Relaxed surfaces of MnPbPd6 (R-3m)

Miller indices refer to the conventional cell with roughly a = 5.6 Å, c = 27.5 Å. A slab's termination, or an adsorbate's site, needn't be the most stable one. Unless it was free, the lattice is the bulk crystal's, which may come from another functional.

A (0001) slab (2 Mn, 2 Pb and 12 Pd atoms, net moment 9.7 μB), relaxed in RPBE:
16
Lattice="5.7462 0 0 -2.8731 4.9764 0 0 0 21.3947" pbc="T T F"
Pb 0 0 7.065
Pd -1.425 2.495 7.327
Pd 1.425 2.495 7.327
Pd 0 4.963 7.327
Pd 1.441 0.832 9.584
Pd 4.305 0.832 9.584
Mn 0 3.318 9.564
Pd 2.873 3.312 9.584
Pd 0 1.664 11.811
Mn 2.873 1.659 11.83
Pd -1.432 4.144 11.811
Pd 1.432 4.144 11.811
Pd 2.873 0.013 14.067
Pd 1.448 2.481 14.067
Pd 4.298 2.481 14.067
Pb 0 0 14.33

A (0001) slab with H added as an adsorbate (1 H, 2 Mn, 2 Pb and 12 Pd atoms, net moment 9.8 μB), relaxed in RPBE with the first 8 atoms held:
17
Lattice="5.7462 0 0 -2.8731 4.9764 0 0 0 21.3947" pbc="T T F"
Pb 0 0 5.815
Pd -1.425 2.495 6.077
Pd 1.425 2.495 6.077
Pd 0 4.963 6.077
Pd 1.441 0.832 8.334
Pd 4.305 0.832 8.334
Mn 0 3.318 8.314
Pd 2.873 3.312 8.334
Mn 2.873 1.659 10.541
Pd 0 1.663 10.566
Pd -1.433 4.145 10.566
Pd 1.433 4.145 10.566
Pd 2.873 0.04 12.845
Pd 1.471 2.468 12.845
Pd 4.275 2.468 12.845
Pb 0 0 13.051
H 0 3.318 13.451

A (0001) slab with H added as an adsorbate (1 H, 2 Mn, 2 Pb and 12 Pd atoms, net moment 9.9 μB), relaxed in RPBE with the first 8 atoms held:
17
Lattice="5.7462 0 0 -2.8731 4.9764 0 0 0 21.3947" pbc="T T F"
Pb 0 0 5.815
Pd -1.425 2.495 6.077
Pd 1.425 2.495 6.077
Pd 0 4.963 6.077
Pd 1.441 0.832 8.334
Pd 4.305 0.832 8.334
Mn 0 3.318 8.314
Pd 2.873 3.312 8.334
Pd -0.001 1.67 10.569
Mn 2.872 1.66 10.576
Pd -1.428 4.141 10.568
Pd 1.426 4.142 10.567
Pd 2.872 0.001 12.858
Pd -1.435 2.491 12.862
Pd 1.435 2.49 12.861
Pb 5.745 0.001 13.064
H 2.873 1.66 13.611
